Relaxed surfaces of LaPdCuGa2 (P4/nmm)

Miller indices refer to the conventional cell with roughly a = 4.3 Å, c = 9.9 Å. A slab's termination, or an adsorbate's site, needn't be the most stable one. Unless it was free, the lattice is the bulk crystal's, which may come from another functional.

A (001) slab with Cu2Ga2La2 beyond the crystal's formula (Cu4Ga6La4Pd2), relaxed in PBEsol:
16
Lattice="4.3253 0 0 0 4.3253 0 0 0 30.4311" pbc="T T F"
La 1.081 1.081 8.168
Ga 3.244 3.244 8.962
Cu 3.244 1.081 10.226
Cu 1.081 3.244 10.226
Ga 1.081 1.081 11.463
La 3.244 3.244 12.631
Pd 1.081 1.081 13.932
Ga 3.244 1.081 15.216
Ga 1.081 3.244 15.216
Pd 3.244 3.244 16.499
La 1.081 1.081 17.8
Ga 3.244 3.244 18.968
Cu 3.244 1.081 20.205
Cu 1.081 3.244 20.205
Ga 1.081 1.081 21.469
La 3.244 3.244 22.263

A (001) slab with Cu3La3Pd beyond the crystal's formula (Cu8Ga10La8Pd6), relaxed in PBEsol:
32
Lattice="4.3253 0 0 0 8.6506 0 0 0 32.8777" pbc="T T F"
La 1.081 3.106 9.454
La 1.081 7.713 9.46
Pd 3.244 1.083 10.124
Ga 3.244 5.409 10.084
Cu 1.081 5.409 11.398
Cu 3.244 3.344 11.495
Cu 3.244 7.472 11.501
Cu 1.081 1.082 11.632
Ga 1.081 3.288 12.692
Ga 1.081 7.529 12.701
La 3.244 1.085 13.863
La 3.244 5.405 13.87
Pd 1.081 3.241 15.151
Pd 1.081 7.566 15.162
Ga 1.081 1.084 16.438
Ga 3.244 3.242 16.44
Ga 1.081 5.398 16.439
Ga 3.244 7.577 16.439
Pd 3.244 1.085 17.726
Pd 3.244 5.41 17.715
La 1.081 3.24 19.014
La 1.081 7.571 19.008
Ga 3.244 1.038 20.186
Ga 3.244 5.447 20.177
Cu 3.244 3.243 21.246
Cu 1.081 0.981 21.382
Cu 1.081 5.504 21.376
Cu 3.244 7.567 21.479
Pd 1.081 3.242 22.754
Ga 1.081 7.567 22.794
La 3.244 1.219 23.424
La 3.244 5.263 23.418

A (001) slab with Cu3La3Pd beyond the crystal's formula (Cu8Ga10La8Pd6), relaxed in PBEsol:
32
Lattice="6.1169 0 0 0 6.1169 0 0 0 32.8777" pbc="T T F"
La 1.529 0 9.448
La 4.588 3.058 9.46
Pd 4.588 0 9.646
Ga 1.529 3.058 10.494
Cu 3.277 1.326 11.496
Cu 5.899 1.326 11.496
Cu 3.277 4.791 11.496
Cu 5.899 4.791 11.496
Ga 1.529 0 12.634
Ga 4.588 3.058 12.705
La 1.529 3.058 13.803
La 4.588 0 13.981
Pd 1.529 0 15.081
Pd 4.588 3.058 15.19
Ga 0.059 1.529 16.439
Ga 2.999 1.529 16.439
Ga 0.059 4.588 16.439
Ga 2.999 4.588 16.439
Pd 4.588 0 17.687
Pd 1.529 3.058 17.797
La 4.588 3.058 18.896
La 1.529 0 19.074
Ga 4.588 0 20.173
Ga 1.529 3.058 20.244
Cu 3.277 1.733 21.382
Cu 5.899 1.733 21.382
Cu 3.277 4.384 21.382
Cu 5.899 4.384 21.382
Ga 1.529 0 22.384
Pd 4.588 3.058 23.231
La 4.588 0 23.418
La 1.529 3.058 23.43

A (001) slab with Ga2La2Pd2 beyond the crystal's formula (Cu2Ga6La4Pd4), relaxed in PBEsol:
16
Lattice="4.3253 0 0 0 4.3253 0 0 0 30.6398" pbc="T T F"
La 3.244 3.244 8.112
Pd 1.081 1.081 8.943
Ga 3.244 1.081 10.376
Ga 1.081 3.244 10.376
Pd 3.244 3.244 11.675
La 1.081 1.081 12.906
Ga 3.244 3.244 14.152
Cu 3.244 1.081 15.32
Cu 1.081 3.244 15.32
Ga 1.081 1.081 16.488
La 3.244 3.244 17.734
Pd 1.081 1.081 18.965
Ga 3.244 1.081 20.264
Ga 1.081 3.244 20.264
Pd 3.244 3.244 21.696
La 1.081 1.081 22.528

A (001) slab with Ga6La4Pd2 beyond the crystal's formula (Cu4Ga14La8Pd6), relaxed in PBEsol:
32
Lattice="4.3253 0 0 0 8.6506 0 0 0 33.1559" pbc="T T F"
La 3.244 0.955 9.395
La 3.244 5.444 9.4
Ga 1.081 3.199 9.879
Pd 1.081 7.526 10.305
Ga 1.081 1.087 11.622
Ga 3.244 3.197 11.555
Ga 1.081 5.317 11.626
Ga 3.244 7.524 11.717
Pd 3.244 1.086 12.92
Pd 3.244 5.31 12.924
La 1.081 3.206 14.162
La 1.081 7.537 14.172
Ga 3.244 1.007 15.406
Ga 3.244 5.346 15.415
Cu 1.081 1.162 16.579
Cu 3.244 3.164 16.577
Cu 1.081 5.479 16.578
Cu 3.244 7.497 16.578
Ga 1.081 3.318 17.75
Ga 1.081 7.63 17.741
La 3.244 1.119 18.994
La 3.244 5.439 18.984
Pd 1.081 3.24 20.236
Pd 1.081 7.666 20.232
Ga 1.081 5.452 21.439
Ga 3.244 3.239 21.534
Ga 3.244 7.659 21.53
Ga 1.081 1.128 21.601
Pd 3.244 5.45 22.85
Ga 3.244 1.126 23.277
La 1.081 3.37 23.761
La 1.081 7.532 23.756

A (001) slab with Ga8La4Pd2 beyond the crystal's formula (Cu4Ga16La8Pd6), relaxed in PBEsol:
34
Lattice="6.1169 0 0 0 6.1169 0 0 0 33.1559" pbc="T T F"
Ga 1.529 0 8.317
La 4.588 0 9.237
La 1.529 3.058 9.267
Ga 4.588 3.058 9.727
Pd 1.529 0 10.737
Ga 3.224 1.669 11.584
Ga 5.951 1.669 11.584
Ga 3.224 4.447 11.584
Ga 5.951 4.447 11.584
Pd 1.529 3.058 12.822
Pd 4.588 0 12.918
La 1.529 0 14.074
La 4.588 3.058 14.316
Ga 1.529 3.058 15.302
Ga 4.588 0 15.426
Cu 0.09 1.529 16.578
Cu 2.968 1.529 16.578
Cu 0.09 4.588 16.578
Cu 2.968 4.588 16.578
Ga 4.588 3.058 17.73
Ga 1.529 0 17.854
La 4.588 0 18.84
La 1.529 3.058 19.082
Pd 4.588 3.058 20.238
Pd 1.529 0 20.334
Ga 3.224 1.389 21.572
Ga 5.951 1.389 21.572
Ga 3.224 4.728 21.572
Ga 5.951 4.728 21.572
Pd 1.529 3.058 22.419
Ga 4.588 0 23.429
La 1.529 0 23.889
La 4.588 3.058 23.919
Ga 1.529 3.058 24.839
